Relaxed structures from a DFT study of these cases:
- an O vacancy near the interface of amorphous Al2O3 on amorphous InGa3Zn2O8
- an O vacancy with added 2 H near the interface of amorphous Al2O3 on amorphous InGa3Zn2O8

They can include metastable forms and reference structures, such as a clean host or a free molecule. Learned potentials proposed many of the starting structures, and made any amorphous part.

A periodic cell (Al52Ga30H2In10O157Zn20, charge +2), relaxed in r2SCAN:
271
Lattice="11 0 0 0 11 0 0 0 25.3497" pbc="T T T"
Ga 8.36 3.903 0.237
O 7.867 9.384 0.228
O 0.283 9.911 0.29
In 2.516 3.908 0.437
Zn 7.556 0.332 0.72
Zn 3.607 0.684 0.689
O 5.606 7.194 0.721
Ga 9.586 9.098 0.93
Ga 5.543 5.232 0.961
Ga 3.444 7.343 1
O 5.8 3.195 1.212
O 3.686 5.47 1.171
O 8.947 5.464 1.157
In 10.98 6.198 1.248
O 1.52 7.73 1.199
O 8.97 2.821 1.624
O 2.994 2.297 1.678
Zn 10.916 2.879 1.693
O 3.294 10.108 1.731
O 0.367 1 1.768
Zn 1.446 9.7 1.901
O 8.979 10.56 2.145
O 6.263 0.354 2.187
O 0.778 4.472 2.325
O 9.861 7.801 2.329
Ga 6.027 2.097 2.626
O 6.011 5.505 2.8
Zn 8.3 6.41 2.757
O 3.936 7.826 2.78
Ga 10.289 0.391 3.147
O 7.256 8 3.11
Zn 8.665 3.689 3.273
Ga 5.622 7.281 3.326
Ga 3.86 9.874 3.447
Ga 2.806 2.014 3.453
In 7.283 10.015 3.466
O 0.369 9.839 3.596
O 4.631 2.552 3.867
Zn 4.754 4.581 3.884
O 0.94 6.729 3.885
O 7.256 2.461 3.963
Ga 10.7 8.083 3.959
O 2.871 0.352 4.139
Ga 1.251 4.827 4.071
O 9.994 1.853 4.284
O 8.725 5.25 4.309
Zn 2.792 7.143 4.299
O 5.418 9.791 4.412
O 1.734 2.952 4.579
O 3.098 5.216 4.682
O 2.949 8.911 5.04
O 8.622 10.689 4.955
Zn 1.597 10.335 5.099
Ga 8.304 1.536 5.218
O 5.168 7.226 5.162
Ga 5.477 2.465 5.557
O 5.893 4.273 5.626
O 10.057 8.031 5.655
Zn 10.709 2.915 5.82
O 0.511 4.713 5.824
Ga 4.621 8.857 5.958
O 6.654 1.193 6.166
In 7.81 4.996 6.198
Zn 4.816 5.854 6.397
O 8.76 2.887 6.51
In 2.44 3.878 6.5
Zn 10.724 6.333 6.57
O 4.026 2.43 6.732
In 9.088 9.576 6.693
O 0.591 10.328 6.697
O 4.521 10.442 7.005
O 7.062 9.164 7.217
O 0.941 2.471 7.422
Ga 6.298 10.821 7.379
O 9.161 5.787 7.502
O 1.286 7.053 7.507
Zn 1.594 0.646 7.633
O 3.644 5.083 7.745
O 6.309 5.999 7.673
Ga 0.85 8.772 7.745
O 4.215 8.034 7.772
O 8.793 0.255 8.1
Ga 4.416 1.907 8.442
In 7.988 2.221 8.46
O 10.115 8.891 8.468
Zn 2.877 6.723 8.594
O 6.086 1.149 8.726
Ga 3.849 9.761 8.673
In 6.174 7.823 8.758
O 3.103 0.725 8.873
Ga 5.417 4.815 8.938
O 2.037 9.442 8.939
O 7.091 3.983 9.124
Ga 0.313 2.71 9.168
Zn 8.76 5.102 9.224
O 9.612 3.232 9.551
O 4.446 3.28 9.667
O 5.446 9.668 9.666
O 0.182 0.891 9.751
O 1.526 3.943 9.824
Ga 9.541 10.95 9.797
Ga 9.512 7.934 9.888
O 4.867 6.285 9.975
O 7.768 7.422 10.018
Zn 1.829 10.993 10.29
O 10.027 6.255 10.43
Zn 6.263 0.22 10.558
O 8.165 1.008 10.605
O 2.215 6.878 10.733
Ga 2.995 3.281 10.778
O 9.808 9.488 10.998
In 0.707 5.36 11.211
O 2.945 9.823 11.319
O 2.376 1.699 11.486
Ga 3.995 6.349 11.569
In 9.117 2.612 11.664
Zn 7.985 6.379 11.675
O 5.26 1.007 12.043
O 3.318 4.627 12.028
Ga 2.147 8.361 11.955
O 10.952 3.513 12.133
O 8.175 4.52 12.117
O 6.036 6.863 12.433
Zn 3.587 0.207 12.491
O 10.204 1.068 12.849
Ga 1 1.53 12.767
Ga 9.846 9.155 12.845
O 3.478 7.488 12.979
O 8.482 7.868 12.975
O 0.593 8.334 13.013
H 5.988 6.189 13.123
O 0.6 5.656 13.311
Ga 6.105 1.849 13.381
O 1.891 0.034 13.499
O 5.782 3.687 13.525
O 7.943 2.273 13.644
Ga 6.787 8.327 13.595
Al 7.527 4.102 13.669
Zn 3.899 4.092 13.753
O 6.579 10.107 13.78
Al 0.222 4.046 13.883
O 1.462 2.775 14.006
Al 0.676 7.073 14.299
H 9.633 4.003 14.524
O 9.712 10.019 14.461
Ga 9.439 0.922 14.602
O 7.466 5.554 14.72
Al 3.736 7.508 14.806
O 4.199 5.703 14.991
O 5.507 1.399 15.119
O 5.789 7.604 15.06
O 3.389 9.3 15.093
Al 2.021 10.473 15.139
O 2.087 6.822 15.272
O 10.31 7.283 15.35
Al 6.469 10.884 15.338
O 3.284 3.455 15.566
Al 5.849 5.785 15.667
Al 8.72 6.528 15.72
O 10.563 1.972 15.784
Al 1.543 2.509 15.804
O 0.791 4.296 15.792
O 8.075 0.402 15.9
Al 2.523 5.163 15.873
O 2.338 0.95 16.046
O 8.255 8.258 16.044
Al 9.977 9.001 15.98
O 0.707 9.657 16.043
Al 4.8 2.709 16.193
Al 9.915 3.555 16.457
O 5.872 4.119 16.463
O 5.759 9.805 16.504
Al 4.098 9.351 16.742
O 9.057 5.141 16.779
Al 6.615 8.233 16.751
O 8.197 2.854 16.935
O 4.13 7.625 17.004
O 6.804 6.374 17.123
Al 7.417 4.394 17.336
Al 8.048 1.205 17.495
O 2.642 5.306 17.609
O 4.385 1.952 17.681
O 2.952 10.192 17.65
O 1.618 2.593 17.756
Al 1.206 9.626 17.78
Al 2.765 1.02 17.934
O 10.271 9.122 18.09
O 10.398 3.467 18.231
Al 2.954 6.978 18.164
O 1.488 7.951 18.22
O 6.619 0.605 18.322
Al 1.324 4.336 18.425
O 9.473 0.82 18.465
O 6.939 8.525 18.467
O 0.999 0.232 18.581
Al 0.023 1.811 18.584
O 0.217 5.707 18.591
Al 7.357 6.824 18.934
O 7.649 4.777 19.045
Al 9.569 5.047 19.022
O 9.105 6.853 19.038
Al 10.86 7.422 18.958
Al 5.226 1.55 19.23
Al 9.563 10.254 19.349
Al 6.468 10.047 19.419
O 4.803 9.345 19.623
O 3.481 0.93 19.68
O 3.56 6.785 19.782
O 6.075 2.904 20.132
O 2.005 4.245 20.11
O 6.054 6.414 20.061
O 8.071 10.101 20.22
O 0.589 1.916 20.269
Al 1.103 0.157 20.492
O 5.805 0.452 20.621
Al 6.22 4.686 20.553
Al 5.008 7.826 20.625
O 2.193 9.733 20.579
O 9.891 4.7 20.719
O 0.286 7.483 20.678
Al 3.875 10.452 20.687
O 10.551 10.337 20.77
Al 3.05 5.508 20.866
Al 1.417 3.031 21.294
O 4.473 4.594 21.403
Al 6.673 1.796 21.502
Al 1.822 8.16 21.548
O 6.374 8.597 21.536
Al 0.15 5.831 21.592
O 3.699 8.217 21.874
Al 7.717 9.584 21.891
O 8.35 2.354 21.975
O 7.276 4.89 22.034
O 1.907 6.271 21.958
Al 8.949 4.208 22.172
O 1.119 0.411 22.279
O 2.795 2.444 22.277
O 0.535 4.007 22.424
O 4.014 10.926 22.487
Al 10.725 10.192 22.603
Al 4.23 3.393 22.689
O 9.198 9.067 22.721
O 7.199 0.12 22.835
O 9.87 6.04 22.799
O 5.719 2.457 22.852
O 0.913 8.84 23.041
Al 2.588 0.818 23.065
O 5.082 6.397 23.403
Al 8.549 1.382 23.476
Al 6.656 5.778 23.453
Al 4.293 7.918 23.485
Al 5.472 10.815 23.535
Al 9.326 7.487 23.566
O 10.046 0.489 23.878
O 9.329 3.754 23.951
O 7.654 7.127 24.045
Al 0.093 3.982 24.095
O 5.481 9.144 24.121
O 4.118 3.501 24.444
O 2.967 8.029 24.64
O 2.164 0.556 24.714
Al 5.769 2.603 24.782
O 6.698 4.588 24.829
Al 1.138 8.402 24.791
O 5.18 0.871 24.911
O 7.59 1.923 24.875
O 0.975 5.186 25.01
O 10.346 7.719 25.001
O 0.57 2.609 25.098
Al 6.656 8.207 25.077
Al 0.457 0.764 25.246

A periodic cell (Al52Ga30H2In10O157Zn20, charge +2), relaxed in r2SCAN:
271
Lattice="11 0 0 0 11 0 0 0 25.3497" pbc="T T T"
Ga 8.35 3.92 0.235
O 7.867 9.385 0.212
O 0.276 9.913 0.284
In 2.51 3.915 0.433
O 5.58 7.191 0.644
Zn 7.55 0.329 0.723
Zn 3.591 0.693 0.698
Ga 9.583 9.103 0.924
Ga 5.538 5.241 0.953
Ga 3.449 7.354 0.988
O 8.939 5.487 1.134
O 5.813 3.214 1.211
O 3.682 5.477 1.155
O 1.525 7.737 1.185
In 10.984 6.205 1.254
O 8.97 2.847 1.621
O 2.996 2.312 1.675
Zn 10.916 2.885 1.706
O 3.295 10.099 1.712
O 0.355 1.005 1.767
Zn 1.445 9.708 1.895
O 8.976 10.567 2.135
O 6.265 0.374 2.195
O 0.78 4.478 2.328
O 9.862 7.81 2.319
Ga 6.038 2.118 2.629
Zn 8.295 6.427 2.749
O 6.012 5.537 2.783
O 3.945 7.831 2.765
O 7.247 8.027 3.057
Ga 10.279 0.399 3.155
Zn 8.68 3.716 3.276
Ga 5.626 7.306 3.338
Ga 3.869 9.885 3.428
Ga 2.825 2.046 3.457
In 7.289 10.032 3.471
O 0.374 9.854 3.585
O 4.646 2.582 3.865
Zn 4.767 4.611 3.886
O 0.946 6.742 3.859
Ga 10.708 8.098 3.945
O 7.267 2.494 3.958
O 2.893 0.373 4.107
Ga 1.264 4.841 4.072
O 10.006 1.888 4.268
O 8.72 5.281 4.306
Zn 2.79 7.164 4.295
O 5.424 9.8 4.4
O 1.752 2.973 4.585
O 3.108 5.242 4.681
O 8.651 10.726 4.931
O 2.952 8.937 5.018
Zn 1.615 10.384 5.079
Ga 8.316 1.573 5.21
O 5.175 7.254 5.16
Ga 5.492 2.502 5.56
O 5.901 4.311 5.616
O 10.044 8.047 5.624
Zn 10.717 2.937 5.829
O 0.519 4.736 5.82
Ga 4.615 8.884 5.955
O 6.667 1.217 6.151
In 7.812 5.034 6.208
Zn 4.804 5.887 6.392
O 8.773 2.913 6.505
In 2.442 3.903 6.52
Zn 10.748 6.374 6.554
O 4.047 2.471 6.735
In 9.118 9.618 6.677
O 0.607 10.358 6.664
O 4.525 10.477 6.987
O 7.084 9.207 7.192
O 0.94 2.503 7.427
O 1.357 7.076 7.433
Ga 6.301 10.848 7.366
O 9.185 5.834 7.496
O 6.316 6.057 7.645
Zn 1.557 0.664 7.68
Ga 0.916 8.79 7.687
O 3.658 5.115 7.755
O 4.216 8.071 7.761
O 8.838 0.272 8.116
Ga 4.439 1.941 8.444
O 10.177 8.871 8.373
In 8.003 2.224 8.462
O 6.102 1.164 8.721
Zn 2.891 6.754 8.652
In 6.176 7.87 8.734
Ga 3.858 9.807 8.662
O 3.12 0.769 8.873
Ga 5.419 4.859 8.904
O 2.045 9.501 8.913
O 7.091 4.009 9.011
Ga 0.311 2.741 9.184
Zn 8.797 5.058 9.172
O 9.605 3.242 9.555
O 0.227 0.911 9.716
O 4.483 3.313 9.671
O 5.449 9.705 9.656
Ga 9.561 0.027 9.835
O 1.553 3.956 9.806
Ga 9.534 7.976 9.775
O 4.881 6.325 9.966
O 7.782 7.543 9.982
Zn 1.872 0.044 10.309
O 10.017 6.3 10.414
Zn 6.281 0.24 10.575
O 8.176 1.06 10.613
O 2.168 6.922 10.632
Ga 3.025 3.315 10.767
O 9.823 9.5 10.939
In 0.757 5.419 11.155
O 2.95 9.85 11.327
O 2.435 1.729 11.507
Zn 8.219 6.423 11.521
Ga 4.276 6.314 11.69
In 9.053 2.661 11.78
Ga 2.176 8.331 11.865
O 8.011 4.549 11.993
O 3.331 4.677 12.004
O 5.327 1.009 12.092
O 10.877 3.64 12.055
Zn 3.687 0.16 12.525
O 6.037 6.501 12.539
O 10.323 1.092 12.794
Ga 1.101 1.478 12.799
Ga 9.831 9.109 12.762
O 3.527 7.523 12.927
O 8.465 7.806 12.934
O 0.606 8.338 12.96
Al 6.795 4.964 13.144
O 0.741 5.674 13.281
Ga 6.199 1.923 13.393
O 5.639 3.683 13.434
Ga 6.708 8.123 13.548
O 1.999 0.044 13.566
O 8.02 1.97 13.622
Zn 3.721 3.998 13.741
O 6.501 9.916 13.744
Al 0.222 4.08 13.758
O 1.488 2.841 13.964
Al 0.7 7.093 14.259
O 9.675 10.008 14.353
Ga 9.409 0.92 14.502
H 9.747 4.073 14.496
O 7.342 5.647 14.688
Al 3.728 7.519 14.743
O 4.125 5.687 14.971
O 5.564 1.404 15.129
O 5.692 7.596 15.091
O 3.371 9.273 15.141
O 10.271 7.257 15.249
Al 2.011 10.45 15.206
Al 6.457 10.794 15.25
O 2.077 6.876 15.294
O 3.256 3.432 15.603
Al 8.672 6.496 15.612
O 10.535 2.016 15.719
Al 5.756 5.81 15.693
Al 1.542 2.53 15.786
O 0.83 4.329 15.832
Al 9.915 8.982 15.838
O 8.06 0.287 15.903
Al 2.532 5.205 15.881
H 7.533 2.536 15.951
O 8.229 8.218 16.032
O 2.276 0.961 16.086
O 0.623 9.644 16.051
Al 4.769 2.673 16.214
Al 10.125 3.698 16.331
O 5.802 4.128 16.445
O 5.75 9.799 16.502
O 8.965 5.048 16.622
Al 6.582 8.22 16.776
Al 4.099 9.329 16.785
O 7.856 2.689 16.856
O 6.778 6.338 17.143
O 4.22 7.624 17.119
Al 7.354 4.43 17.3
Al 7.977 1.002 17.527
O 2.742 5.318 17.621
O 2.877 10.153 17.621
O 4.341 1.91 17.706
O 1.54 2.642 17.786
Al 1.132 9.567 17.808
Al 2.704 0.978 17.955
O 10.092 3.345 18.125
Al 3.01 6.987 18.214
O 1.491 7.87 18.202
O 10.306 9.044 18.212
O 6.559 0.497 18.389
O 9.435 0.74 18.452
Al 1.517 4.346 18.479
O 6.968 8.491 18.492
O 0.96 0.238 18.565
Al 10.936 1.819 18.56
O 0.228 5.544 18.568
Al 7.37 6.783 18.928
Al 10.867 7.314 18.939
O 7.63 4.683 19.018
Al 9.561 4.902 19.036
O 9.124 6.716 18.983
Al 5.188 1.466 19.256
Al 9.569 10.203 19.385
Al 6.445 9.945 19.536
O 4.744 9.294 19.588
O 3.424 0.865 19.702
O 3.564 6.749 19.843
O 6.05 2.836 20.144
O 6.069 6.37 20.061
O 0.547 1.941 20.244
O 2.069 4.23 20.169
O 8.082 10.126 20.255
Al 1.091 0.171 20.472
Al 6.216 4.628 20.543
Al 4.999 7.785 20.613
O 2.127 9.697 20.554
O 5.752 0.39 20.673
O 9.896 4.63 20.737
O 0.291 7.388 20.66
Al 3.827 10.363 20.716
O 10.546 10.351 20.799
Al 3.08 5.497 20.961
Al 1.412 2.996 21.309
O 4.498 4.553 21.427
O 6.386 8.654 21.401
Al 6.664 1.736 21.51
Al 1.793 8.145 21.545
Al 0.162 5.781 21.623
O 3.695 8.285 21.852
Al 7.728 9.594 21.913
O 8.337 2.331 21.971
O 7.271 4.86 22.023
O 1.921 6.278 22.016
Al 8.925 4.163 22.171
O 1.117 0.437 22.261
O 2.797 2.426 22.284
O 0.569 4.007 22.439
O 3.981 10.903 22.51
Al 10.726 10.208 22.61
Al 4.241 3.347 22.695
O 9.202 9.06 22.73
O 7.2 0.121 22.845
O 9.868 6.016 22.806
O 5.716 2.4 22.866
O 0.905 8.846 23.033
Al 2.576 0.811 23.075
O 5.089 6.445 23.269
Al 6.642 5.781 23.421
Al 8.553 1.397 23.491
Al 4.284 7.95 23.465
Al 5.459 10.843 23.532
Al 9.333 7.473 23.564
O 10.047 0.497 23.881
O 9.323 3.718 23.943
O 7.645 7.132 24.005
Al 0.085 3.982 24.102
O 5.506 9.154 24.068
O 4.124 3.499 24.443
O 2.968 8.042 24.624
O 2.148 0.553 24.721
Al 5.768 2.595 24.796
O 6.687 4.603 24.806
Al 1.134 8.405 24.787
O 5.173 0.866 24.932
O 7.583 1.923 24.885
O 0.965 5.19 25.011
O 10.348 7.716 24.995
Al 6.661 8.215 25.049
O 0.571 2.614 25.102
Al 0.447 0.77 25.257

A periodic cell (Al52Ga30H2In10O157Zn20), relaxed in r2SCAN:
271
Lattice="11 0 0 0 11 0 0 0 25.3497" pbc="T T T"
Ga 8.352 3.933 0.228
O 7.865 9.39 0.191
O 0.273 9.908 0.261
In 2.495 3.909 0.443
Zn 7.569 0.345 0.738
Zn 3.59 0.681 0.694
O 5.573 7.181 0.652
Ga 9.576 9.101 0.916
Ga 5.522 5.228 0.962
Ga 3.439 7.353 0.987
O 3.668 5.476 1.142
O 8.944 5.492 1.125
O 5.78 3.201 1.2
O 1.515 7.737 1.175
In 10.989 6.199 1.268
O 8.972 2.84 1.585
O 2.984 2.293 1.667
Zn 10.914 2.86 1.702
O 3.296 10.072 1.686
O 0.345 0.98 1.756
Zn 1.434 9.721 1.886
O 8.97 10.568 2.115
O 6.256 0.367 2.185
O 0.804 4.45 2.298
O 9.852 7.812 2.308
Ga 6.024 2.114 2.63
Zn 8.287 6.423 2.741
O 5.997 5.521 2.786
O 3.935 7.814 2.765
O 7.232 8.027 3.02
Ga 10.26 0.391 3.168
Zn 8.718 3.688 3.272
Ga 5.621 7.293 3.342
Ga 3.865 9.852 3.411
Ga 2.816 2.032 3.455
In 7.285 10.029 3.48
O 0.367 9.842 3.571
O 0.926 6.715 3.804
O 7.28 2.501 3.916
O 4.632 2.564 3.87
Zn 4.771 4.601 3.925
Ga 10.698 8.082 3.942
O 2.889 0.345 4.079
Ga 1.255 4.809 4.062
O 9.99 1.924 4.232
O 8.721 5.278 4.278
Zn 2.766 7.139 4.295
O 5.416 9.762 4.388
O 1.741 2.953 4.583
O 3.087 5.231 4.676
O 8.689 10.735 4.902
O 2.953 8.907 5.007
Zn 1.61 10.348 5.056
Ga 8.29 1.576 5.191
O 5.187 7.219 5.161
Ga 5.423 2.469 5.594
O 5.875 4.269 5.638
O 10.071 8.062 5.634
Zn 10.703 2.917 5.843
O 0.496 4.729 5.802
Ga 4.617 8.852 5.957
O 6.625 1.166 6.078
In 7.82 5.017 6.184
Zn 4.824 5.879 6.434
O 8.742 2.903 6.495
In 2.417 3.937 6.55
Zn 10.759 6.377 6.57
In 9.133 9.637 6.699
O 0.686 10.384 6.691
O 3.971 2.415 6.763
O 4.51 10.449 6.988
O 7.091 9.199 7.175
Ga 6.293 10.837 7.348
O 0.931 2.487 7.43
O 1.384 7.071 7.415
Zn 1.771 0.733 7.504
O 9.196 5.811 7.483
O 6.355 6.013 7.66
Ga 0.944 8.795 7.689
O 3.673 5.103 7.788
O 4.26 8.033 7.752
O 8.844 0.275 8.159
O 10.21 8.87 8.392
Ga 4.439 1.932 8.484
In 8.012 2.241 8.476
O 6.111 1.158 8.699
Zn 2.9 6.754 8.664
In 6.23 7.844 8.74
Ga 3.885 9.759 8.679
O 3.134 0.723 8.898
Ga 5.451 4.846 8.953
O 2.091 9.391 8.959
O 7.114 4.005 9.148
Ga 0.322 2.69 9.198
Zn 8.801 5.09 9.175
O 9.624 3.258 9.577
O 4.496 3.297 9.712
O 5.477 9.671 9.663
O 1.548 3.934 9.825
Ga 9.595 7.972 9.814
Ga 9.533 0.015 9.896
O 0.178 0.935 9.916
O 4.918 6.323 9.989
O 7.843 7.486 9.986
Zn 1.812 10.958 10.252
O 10.081 6.287 10.46
Zn 6.291 0.211 10.565
O 8.144 1.058 10.685
O 2.26 6.886 10.714
Ga 3.019 3.298 10.784
O 9.83 9.482 11.006
In 0.797 5.376 11.219
O 2.94 9.838 11.333
O 2.418 1.725 11.529
Zn 8.307 6.408 11.556
In 9.07 2.7 11.714
Ga 4.203 6.34 11.674
Ga 2.18 8.336 11.922
O 3.289 4.673 12.031
O 5.277 0.993 12.056
O 10.928 3.546 12.148
O 8.053 4.557 12.104
Zn 3.579 0.22 12.483
O 6.012 6.531 12.565
Ga 1.002 1.532 12.746
Ga 9.838 9.072 12.83
O 10.208 1.11 12.918
O 3.519 7.516 12.993
O 8.472 7.772 13.003
O 0.615 8.309 13.015
Al 6.772 5.021 13.161
O 0.631 5.639 13.349
Ga 6.04 1.939 13.359
O 1.876 0.045 13.52
O 5.622 3.722 13.453
Ga 6.693 8.13 13.541
O 7.919 2.055 13.691
Zn 3.693 4.028 13.763
O 6.551 9.931 13.756
Al 0.213 4.035 13.887
O 1.469 2.78 14.018
Al 0.687 7.07 14.306
H 7.966 2.769 14.351
O 9.726 9.928 14.46
H 9.683 3.908 14.591
Ga 9.542 0.795 14.652
O 7.36 5.612 14.741
Al 3.726 7.5 14.806
O 4.138 5.674 15.035
O 5.523 1.392 15.101
O 5.709 7.595 15.114
O 3.366 9.286 15.124
Al 2.006 10.457 15.142
O 2.073 6.838 15.316
O 10.302 7.244 15.347
Al 6.473 10.821 15.251
O 3.262 3.424 15.614
Al 5.773 5.792 15.738
Al 8.691 6.5 15.657
Al 1.54 2.487 15.824
O 0.795 4.276 15.842
O 8.08 0.326 15.888
O 10.601 1.906 15.859
Al 2.508 5.166 15.906
Al 9.964 8.943 15.995
O 2.335 0.925 16.068
O 8.246 8.211 16.068
O 0.688 9.643 16.062
Al 4.792 2.678 16.199
Al 9.921 3.547 16.418
O 5.839 4.098 16.484
O 5.753 9.817 16.496
O 9.023 5.127 16.743
Al 6.594 8.229 16.745
Al 4.095 9.346 16.755
O 8.186 2.817 16.87
O 4.129 7.63 17.07
O 6.748 6.362 17.168
Al 7.41 4.365 17.3
Al 8.031 1.17 17.46
O 2.63 5.302 17.643
O 4.376 1.919 17.688
O 2.945 10.171 17.68
O 1.612 2.576 17.781
Al 1.201 9.607 17.79
Al 2.754 0.999 17.944
O 10.251 9.093 18.102
O 10.368 3.454 18.213
Al 2.941 6.976 18.191
O 1.466 7.934 18.241
O 6.614 0.597 18.328
Al 1.295 4.324 18.417
O 9.45 0.801 18.454
O 6.931 8.527 18.464
O 0.976 0.215 18.58
Al 0.001 1.796 18.555
O 0.183 5.692 18.578
Al 7.331 6.815 18.915
O 7.638 4.727 19.023
Al 9.54 5.022 19.017
Al 10.83 7.402 18.961
O 9.075 6.827 19.055
Al 5.216 1.527 19.234
Al 9.544 10.242 19.344
Al 6.457 10.037 19.416
O 4.794 9.328 19.631
O 3.464 0.91 19.693
O 3.544 6.778 19.81
O 6.06 2.882 20.131
O 1.967 4.244 20.113
O 6.043 6.394 20.053
O 8.057 10.092 20.223
O 0.557 1.907 20.255
Al 1.082 0.152 20.482
Al 6.21 4.664 20.536
O 5.795 0.433 20.621
Al 5.001 7.807 20.634
O 2.163 9.719 20.567
O 9.879 4.677 20.713
O 0.27 7.458 20.678
Al 3.849 10.42 20.693
O 10.532 10.329 20.767
Al 3.031 5.489 20.873
Al 1.387 3.016 21.287
O 4.453 4.563 21.381
Al 6.661 1.776 21.5
Al 1.806 8.15 21.544
O 6.372 8.574 21.534
Al 0.138 5.811 21.592
O 3.684 8.248 21.867
Al 7.703 9.575 21.892
O 8.335 2.343 21.967
O 7.261 4.876 22.02
O 1.897 6.264 21.966
Al 8.931 4.197 22.164
O 1.105 0.407 22.267
O 2.772 2.437 22.265
O 0.522 4.001 22.423
O 3.997 10.924 22.483
Al 10.709 10.187 22.599
Al 4.214 3.377 22.679
O 9.186 9.058 22.713
O 7.182 0.116 22.824
O 5.702 2.442 22.842
O 9.846 6.031 22.785
O 0.899 8.837 23.027
Al 2.572 0.816 23.06
O 5.066 6.398 23.312
Al 6.636 5.778 23.434
Al 8.533 1.381 23.476
Al 4.285 7.918 23.473
Al 5.456 10.82 23.533
Al 9.314 7.478 23.562
O 10.03 0.487 23.861
O 9.312 3.743 23.936
O 7.636 7.124 24.026
Al 0.076 3.975 24.096
O 5.473 9.146 24.105
O 4.099 3.5 24.429
O 2.954 8.021 24.614
O 2.149 0.553 24.706
Al 5.752 2.601 24.78
O 6.681 4.59 24.809
Al 1.125 8.395 24.78
O 5.151 0.875 24.9
O 7.565 1.913 24.864
O 0.954 5.185 25
O 10.34 7.713 24.983
O 0.556 2.599 25.084
Al 6.651 8.213 25.066
Al 0.443 0.759 25.244
